Relaxed structures: Pm-3m HfRu(100) on F-43m BN(100)

5 cells of HfRu(100) on 8 of BN(100), with [02-1] along [001]; the film is strained by +0.3% and +0.3% in the plane and +0.0% along its normal. The learned potential PET-MAD placed the film on the substrate, for up to three pairs of terminations. DFT then relaxed up to 6 Å on each side of the interface, with the rest of the substrate held and the rest of the film rigid, and the same atoms of each slab alone.

The interface (64 B, 20 Hf, 64 N and 20 Ru atoms), relaxed in r2SCAN+rVV10:
168
Lattice="5.1061 5.1061 0 -5.1061 5.1061 0 0 0 40.32" pbc="T T F"
N -0.002 3.834 6.641
N -2.555 6.387 6.641
N 2.551 6.387 6.641
N -0.002 8.94 6.641
B -0.996 3.83 7.594
B 0.99 3.831 7.594
B -3.549 6.383 7.594
B -1.563 6.384 7.594
B 1.557 6.383 7.594
B 3.543 6.384 7.594
B -0.996 8.936 7.594
B 0.99 8.937 7.594
N -1.277 2.553 8.42
N 1.275 2.553 8.419
N -3.83 5.106 8.42
N -1.278 5.106 8.419
N 1.276 5.106 8.42
N 3.828 5.106 8.419
N -1.277 7.659 8.42
N 1.275 7.659 8.419
B 0 0.021 9.343
B 0 2.533 9.344
B -2.553 2.574 9.343
B 2.553 2.574 9.343
B -2.553 5.086 9.344
B 0 5.127 9.343
B 2.553 5.086 9.344
B 0 7.639 9.344
N -0.001 1.276 10.234
N -2.554 3.829 10.234
N -0.001 3.83 10.224
N 2.553 3.829 10.234
N -2.554 6.383 10.224
N -0.001 6.383 10.234
N 2.553 6.383 10.224
N -0.001 8.936 10.224
B -1.276 1.276 11.134
B 1.276 1.276 11.134
B -3.83 3.83 11.134
B -1.277 3.83 11.134
B 1.277 3.83 11.134
B 3.83 3.83 11.134
B -1.276 6.383 11.134
B 1.276 6.383 11.134
N -1.277 2.553 12.036
N 1.277 2.553 12.036
N -3.83 5.106 12.036
N -1.277 5.106 12.036
N 1.277 5.106 12.036
N 3.83 5.106 12.036
N -1.276 7.659 12.036
N 1.276 7.659 12.036
B 0 0 12.939
B -2.553 2.553 12.939
B 0 2.553 12.939
B 2.553 2.553 12.939
B -2.553 5.106 12.939
B 0 5.106 12.939
B 2.553 5.106 12.939
B 0 7.659 12.939
N 0 1.276 13.841
N -2.553 3.83 13.841
N 0 3.83 13.841
N 2.553 3.83 13.841
N -2.553 6.383 13.841
N 0 6.383 13.841
N 2.553 6.383 13.841
N 0 8.936 13.841
B -1.276 1.276 14.744
B 1.276 1.276 14.744
B -3.83 3.83 14.744
B -1.277 3.83 14.744
B 1.277 3.83 14.744
B 3.83 3.83 14.744
B -1.276 6.383 14.744
B 1.276 6.383 14.744
N -1.277 2.553 15.647
N 1.277 2.553 15.647
N -3.83 5.106 15.647
N -1.277 5.106 15.647
N 1.277 5.106 15.647
N 3.83 5.106 15.647
N -1.276 7.659 15.647
N 1.276 7.659 15.647
B 0 0 16.549
B -2.553 2.553 16.549
B 0 2.553 16.549
B 2.553 2.553 16.549
B -2.553 5.106 16.549
B 0 5.106 16.549
B 2.553 5.106 16.549
B 0 7.659 16.549
N 0 3.834 17.447
N -2.555 6.379 17.446
N -0.001 1.267 17.455
N -2.565 3.84 17.452
N 2.554 3.838 17.454
N 0.01 6.372 17.453
N 2.548 6.375 17.453
N 0.003 8.943 17.453
B -1.282 3.849 18.334
B -1.274 6.361 18.333
B 1.275 3.832 18.357
B 3.84 3.849 18.357
B -3.845 3.863 18.364
B 1.29 6.348 18.365
B -3.829 6.376 18.359
B 3.818 6.361 18.356
N -1.29 2.549 19.209
N 1.274 2.552 19.238
N -1.27 7.66 19.209
N -3.829 5.129 19.305
N -1.276 5.105 19.258
N 1.275 5.079 19.303
N 3.826 5.105 19.298
N 1.275 7.658 19.261
B -2.535 2.732 20.035
B -0.023 7.48 20.033
B -0.015 2.544 20.078
B -2.544 7.667 20.08
B 0.015 0.159 20.228
B 2.534 4.948 20.232
B -2.529 5.107 20.196
B -0.024 5.105 20.197
N -2.446 3.749 21.016
N -0.112 6.464 21.018
N -0.097 1.45 21.092
N 2.647 3.656 21.094
Hf 3.833 5.108 22.381
Hf -0.405 3.06 22.485
Hf -2.13 7.151 22.483
Hf -3.39 4.185 22.731
Hf 0.851 6.032 22.726
Ru 0.791 1.052 24.245
Ru 1.777 4.059 24.244
Ru 2.828 7.163 24.23
Ru -0.259 8.157 24.229
Ru -1.268 5.107 24.253
Hf -0.248 3.061 25.814
Hf 3.838 5.107 25.799
Hf -2.288 7.154 25.813
Hf -3.316 4.092 25.879
Hf 0.78 6.122 25.878
Ru 0.769 1.026 27.434
Ru 1.802 4.082 27.434
Ru -1.267 5.107 27.442
Ru 2.819 7.146 27.434
Ru -0.248 8.174 27.434
Hf -0.246 3.065 29.067
Hf -3.31 4.086 29.067
Hf 3.839 5.107 29.067
Hf 0.775 6.129 29.067
Hf -2.289 7.15 29.067
Ru 0.777 1.02 30.603
Ru 1.798 4.083 30.603
Ru -1.266 5.104 30.603
Ru 2.819 7.147 30.603
Ru -0.245 8.168 30.603
Hf -0.245 3.061 32.318
Hf -3.308 4.082 32.318
Hf 3.84 5.103 32.318
Hf 0.777 6.124 32.318
Hf -2.287 7.146 32.318
Ru 0.776 1.017 33.612
Ru 1.797 4.081 33.612
Ru -1.267 5.102 33.612
Ru 2.818 7.144 33.612
Ru -0.245 8.166 33.612

The strained slab of Pm-3m HfRu(100) alone (20 Hf and 20 Ru atoms), relaxed in r2SCAN+rVV10:
40
Lattice="5.1061 5.1061 0 -5.1061 5.1061 0 0 0 25.6" pbc="T T F"
Hf -0.218 3.062 7.353
Hf -3.281 4.083 7.353
Hf 3.868 5.105 7.353
Hf 0.804 6.126 7.353
Hf -2.26 7.147 7.353
Ru 0.803 1.019 8.826
Ru 1.825 4.082 8.826
Ru -1.239 5.104 8.826
Ru 2.846 7.146 8.826
Ru -0.218 8.167 8.826
Hf -0.218 3.061 10.544
Hf -3.282 4.082 10.544
Hf 3.867 5.104 10.543
Hf 0.803 6.125 10.544
Hf -2.261 7.146 10.544
Ru 0.803 1.019 12.077
Ru 1.824 4.082 12.077
Ru -1.24 5.104 12.077
Ru 2.845 7.146 12.077
Ru -0.218 8.167 12.077
Hf -0.219 3.062 13.76
Hf -3.283 4.083 13.76
Hf 3.866 5.104 13.76
Hf 0.802 6.126 13.76
Hf -2.262 7.147 13.76
Ru 0.804 1.017 15.296
Ru 1.825 4.08 15.296
Ru -1.239 5.101 15.296
Ru 2.846 7.144 15.296
Ru -0.217 8.165 15.296
Hf -0.218 3.058 17.01
Hf -3.281 4.079 17.01
Hf 3.867 5.1 17.01
Hf 0.804 6.121 17.01
Hf -2.26 7.143 17.01
Ru 0.803 1.014 18.305
Ru 1.824 4.078 18.305
Ru -1.24 5.099 18.305
Ru 2.845 7.141 18.305
Ru -0.218 8.163 18.305

The interface (64 B, 20 Hf, 64 N and 20 Ru atoms), relaxed in r2SCAN+rVV10:
168
Lattice="5.1061 5.1061 0 -5.1061 5.1061 0 0 0 40.32" pbc="T T F"
B -0.003 0.002 7.105
B -2.556 2.555 7.105
B 2.55 2.555 7.105
B -0.002 5.108 7.105
N -0.001 1.27 7.489
N -2.554 3.823 7.489
N -0.001 3.839 7.486
N 2.552 3.823 7.489
N -2.554 6.392 7.486
N -0.001 6.376 7.489
N 2.552 6.392 7.486
N -0.001 8.945 7.486
B -1.276 1.277 8.394
B 1.276 1.277 8.393
B -3.829 3.83 8.394
B -1.277 3.83 8.393
B 1.278 3.831 8.394
B 3.829 3.83 8.393
B -1.276 6.383 8.394
B 1.276 6.383 8.393
N -1.264 2.553 9.301
N 1.264 2.553 9.3
N -3.817 5.106 9.301
N -1.289 5.106 9.3
N 1.289 5.106 9.301
N 3.817 5.106 9.3
N -1.264 7.659 9.301
N 1.264 7.659 9.3
B 0 0 10.207
B -2.553 2.553 10.207
B 0.001 2.554 10.208
B 2.553 2.553 10.207
B -2.552 5.107 10.208
B 0 5.106 10.207
B 2.554 5.107 10.208
B 0.001 7.66 10.208
N 0 1.276 11.097
N -2.553 3.83 11.097
N 0 3.83 11.097
N 2.553 3.83 11.097
N -2.553 6.383 11.097
N 0 6.383 11.097
N 2.553 6.383 11.097
N 0 8.936 11.097
B -1.276 1.276 12
B 1.276 1.276 12
B -3.83 3.83 12
B -1.277 3.83 12
B 1.277 3.83 12
B 3.83 3.83 12
B -1.276 6.383 12
B 1.276 6.383 12
N -1.277 2.553 12.903
N 1.277 2.553 12.903
N -3.83 5.106 12.903
N -1.277 5.106 12.903
N 1.277 5.106 12.903
N 3.83 5.106 12.903
N -1.276 7.659 12.903
N 1.276 7.659 12.903
B 0 0 13.805
B -2.553 2.553 13.805
B 0 2.553 13.805
B 2.553 2.553 13.805
B -2.553 5.106 13.805
B 0 5.106 13.805
B 2.553 5.106 13.805
B 0 7.659 13.805
N 0 1.276 14.708
N -2.553 3.83 14.708
N 0 3.83 14.708
N 2.553 3.83 14.708
N -2.553 6.383 14.708
N 0 6.383 14.708
N 2.553 6.383 14.708
N 0 8.936 14.708
B -1.276 1.276 15.611
B 1.276 1.276 15.611
B -3.83 3.83 15.611
B -1.277 3.83 15.611
B 1.277 3.83 15.611
B 3.83 3.83 15.611
B -1.276 6.383 15.611
B 1.276 6.383 15.611
N -1.277 2.553 16.513
N 1.277 2.553 16.513
N -3.83 5.106 16.513
N -1.277 5.106 16.513
N 1.277 5.106 16.513
N 3.83 5.106 16.513
N -1.276 7.659 16.513
N 1.276 7.659 16.513
B 0 0.001 17.407
B -2.551 2.551 17.405
B -0.003 2.558 17.419
B 2.554 2.553 17.42
B -2.553 5.111 17.412
B -0.002 5.103 17.417
B 2.554 5.093 17.413
B 0.001 7.656 17.418
N -0.01 1.276 18.303
N -2.555 3.84 18.298
N 2.552 3.811 18.331
N -0.007 3.856 18.334
N -2.557 6.396 18.329
N 0.004 6.352 18.328
N 2.559 6.368 18.294
N 0.009 8.942 18.304
B 1.239 1.294 19.224
B -3.807 3.829 19.203
B -1.317 3.843 19.223
B 1.265 3.818 19.249
B -1.272 6.387 19.246
B 1.317 6.359 19.205
B 3.812 6.387 19.211
B -1.245 8.918 19.216
N 1.316 7.645 20.033
N 1.179 2.537 20.138
N -1.328 2.561 20.066
N -3.854 5.097 20.116
N 3.868 5.117 20.116
N -1.191 7.676 20.134
N -1.388 5.132 20.203
N 1.398 5.076 20.193
B 0.121 7.54 20.729
B -0.129 2.656 20.777
B 2.686 4.822 20.804
B -2.677 5.379 20.815
Hf -5.081 5.102 22.021
Hf 1.708 6.532 22.065
Hf -1.614 3.788 22.157
Hf 1.296 3.346 22.262
Hf -1.224 6.904 22.297
Ru -0.885 1.99 23.792
Ru 3.178 4.167 23.795
Ru 0.059 5.126 23.844
Ru -3.077 6.051 23.805
Ru 1.018 8.237 23.801
Hf -1.987 4.066 25.433
Hf -5.054 5.113 25.425
Hf 2.101 6.176 25.411
Hf 1.099 3.077 25.456
Hf -0.986 7.158 25.466
Ru -0.96 2.05 27.001
Ru 3.122 4.105 26.994
Ru 0.058 5.117 27
Ru -3.014 6.13 26.995
Ru 1.072 8.183 27.005
Hf 1.076 3.075 28.66
Hf -1.988 4.096 28.66
Hf -5.051 5.117 28.66
Hf 2.097 6.138 28.66
Hf -0.966 7.16 28.66
Ru -0.964 2.051 30.195
Ru 3.12 4.093 30.195
Ru 0.057 5.114 30.195
Ru -3.007 6.136 30.195
Ru 1.078 8.178 30.195
Hf 1.078 3.071 31.91
Hf -1.986 4.092 31.91
Hf -5.05 5.113 31.91
Hf 2.099 6.134 31.91
Hf -0.965 7.155 31.91
Ru -0.965 2.048 33.204
Ru 3.119 4.091 33.204
Ru 0.056 5.112 33.204
Ru -3.008 6.133 33.204
Ru 1.077 8.175 33.204

The interface (64 B, 20 Hf, 64 N and 20 Ru atoms), relaxed in r2SCAN+rVV10:
168
Lattice="5.1061 5.1061 0 -5.1061 5.1061 0 0 0 40.32" pbc="T T F"
B -0.003 0.002 7.104
B -2.556 2.555 7.104
B 2.55 2.555 7.104
B -0.002 5.108 7.104
N -0.001 1.27 7.487
N -2.554 3.823 7.487
N -0.001 3.839 7.484
N 2.552 3.823 7.487
N -2.554 6.392 7.484
N -0.001 6.376 7.487
N 2.552 6.392 7.484
N -0.001 8.945 7.484
B -1.276 1.277 8.392
B 1.276 1.277 8.392
B -3.829 3.83 8.392
B -1.277 3.83 8.392
B 1.278 3.831 8.392
B 3.829 3.83 8.392
B -1.276 6.383 8.392
B 1.276 6.383 8.392
N -1.264 2.553 9.299
N 1.264 2.553 9.299
N -3.817 5.106 9.299
N -1.289 5.106 9.299
N 1.289 5.106 9.299
N 3.817 5.106 9.299
N -1.264 7.659 9.299
N 1.264 7.659 9.299
B 0 0 10.206
B -2.553 2.553 10.206
B 0.001 2.554 10.206
B 2.553 2.553 10.206
B -2.552 5.107 10.206
B 0 5.106 10.206
B 2.554 5.107 10.206
B 0.001 7.66 10.206
N 0 1.276 11.096
N -2.553 3.83 11.096
N 0 3.83 11.096
N 2.553 3.83 11.096
N -2.553 6.383 11.096
N 0 6.383 11.096
N 2.553 6.383 11.096
N 0 8.936 11.096
B -1.276 1.276 11.998
B 1.276 1.276 11.998
B -3.83 3.83 11.998
B -1.277 3.83 11.998
B 1.277 3.83 11.998
B 3.83 3.83 11.998
B -1.276 6.383 11.998
B 1.276 6.383 11.998
N -1.277 2.553 12.901
N 1.277 2.553 12.901
N -3.83 5.106 12.901
N -1.277 5.106 12.901
N 1.277 5.106 12.901
N 3.83 5.106 12.901
N -1.276 7.659 12.901
N 1.276 7.659 12.901
B 0 0 13.804
B -2.553 2.553 13.804
B 0 2.553 13.804
B 2.553 2.553 13.804
B -2.553 5.106 13.804
B 0 5.106 13.804
B 2.553 5.106 13.804
B 0 7.659 13.804
N 0 1.276 14.706
N -2.553 3.83 14.706
N 0 3.83 14.706
N 2.553 3.83 14.706
N -2.553 6.383 14.706
N 0 6.383 14.706
N 2.553 6.383 14.706
N 0 8.936 14.706
B -1.276 1.276 15.609
B 1.276 1.276 15.609
B -3.83 3.83 15.609
B -1.277 3.83 15.609
B 1.277 3.83 15.609
B 3.83 3.83 15.609
B -1.276 6.383 15.609
B 1.276 6.383 15.609
N -1.277 2.553 16.512
N 1.277 2.553 16.512
N -3.83 5.106 16.512
N -1.277 5.106 16.512
N 1.277 5.106 16.512
N 3.83 5.106 16.512
N -1.276 7.659 16.512
N 1.276 7.659 16.512
B 2.545 2.547 17.413
B -2.552 2.558 17.409
B 0.004 2.562 17.41
B -2.557 5.109 17.413
B 0.006 5.108 17.42
B 2.549 5.104 17.414
B 5.105 5.104 17.402
B 0.006 7.646 17.407
N -0.004 1.284 18.297
N -2.554 3.831 18.312
N 0.007 3.841 18.331
N 2.549 3.815 18.316
N -2.569 6.387 18.313
N 0.01 6.372 18.32
N 2.555 6.39 18.314
N 0.003 8.925 18.287
B -1.266 1.294 19.19
B 1.254 1.269 19.233
B -1.275 3.856 19.225
B -1.288 6.387 19.218
B -1.267 8.896 19.193
B 1.262 8.927 19.2
B 1.284 3.816 19.262
B 1.287 6.389 19.252
N 3.895 5.096 20.047
N 1.165 2.529 20.128
N -1.315 2.567 20.113
N -3.823 5.085 20.106
N -1.342 5.142 20.094
N 1.4 5.106 20.133
N -1.236 7.638 20.085
N 1.226 7.676 20.129
B 2.699 5.101 20.709
B -0.102 2.571 20.776
B -2.579 4.962 20.827
B -0.04 7.739 20.861
Ru -2.66 3.057 21.848
Ru -0.034 9.721 21.794
Ru -1.198 6.104 22.129
Ru 1.126 2.243 22.279
Ru 1.612 5.232 22.313
Hf 3.88 6.324 23.453
Hf 2.934 3.26 23.595
Hf -0.231 4.128 23.629
Hf -3.208 5.214 23.575
Hf 0.727 7.317 23.565
Ru -2.253 3.182 25.207
Ru -0.205 9.372 25.199
Ru 0.838 2.165 25.267
Ru 1.841 5.262 25.26
Ru -1.223 6.274 25.26
Hf 2.863 3.214 26.798
Hf -0.194 4.226 26.807
Hf -3.26 5.257 26.799
Hf 3.884 6.275 26.774
Hf 0.817 7.288 26.793
Ru 0.822 2.186 28.438
Ru -2.241 3.207 28.438
Ru 1.844 5.25 28.438
Ru -1.22 6.271 28.438
Ru -0.199 9.335 28.438
Hf 2.867 3.208 30.036
Hf -0.197 4.229 30.036
Hf -3.26 5.25 30.036
Hf 3.888 6.271 30.036
Hf 0.825 7.293 30.036
Ru 0.824 2.183 31.723
Ru -2.24 3.204 31.723
Ru 1.845 5.247 31.723
Ru -1.219 6.268 31.723
Ru -0.198 9.332 31.723
Hf 2.869 3.214 33.253
Hf -0.195 4.235 33.253
Hf -3.258 5.256 33.253
Hf 3.89 6.278 33.253
Hf 0.827 7.299 33.253

The strained slab of Pm-3m HfRu(100) alone (20 Hf and 20 Ru atoms), relaxed in r2SCAN+rVV10:
40
Lattice="5.1061 5.1061 0 -5.1061 5.1061 0 0 0 25.6" pbc="T T F"
Ru 0.821 2.26 7.346
Ru -2.241 3.281 7.346
Ru 1.843 5.324 7.346
Ru -1.222 6.346 7.346
Ru -0.2 9.41 7.346
Hf -1.221 1.24 8.632
Hf 2.864 3.282 8.631
Hf -0.199 4.304 8.631
Hf -3.263 5.324 8.631
Hf 0.822 7.367 8.63
Ru 0.821 2.261 10.357
Ru -2.243 3.282 10.356
Ru 1.842 5.325 10.356
Ru -1.221 6.346 10.356
Ru -0.2 9.41 10.356
Hf -1.222 1.241 11.863
Hf 2.863 3.283 11.863
Hf -0.2 4.304 11.862
Hf -3.264 5.326 11.863
Hf 0.821 7.368 11.862
Ru 0.82 2.262 13.522
Ru -2.243 3.283 13.522
Ru 1.842 5.325 13.522
Ru -1.222 6.347 13.522
Ru -0.201 9.41 13.522
Hf -1.22 1.241 15.12
Hf 2.865 3.284 15.12
Hf -0.199 4.305 15.12
Hf -3.262 5.326 15.12
Hf 0.823 7.369 15.12
Ru 0.822 2.259 16.806
Ru -2.242 3.28 16.806
Ru 1.843 5.322 16.806
Ru -1.221 6.344 16.806
Ru -0.2 9.407 16.806
Hf -1.218 1.247 18.337
Hf 2.867 3.29 18.337
Hf -0.197 4.311 18.337
Hf -3.26 5.332 18.337
Hf 0.825 7.375 18.337
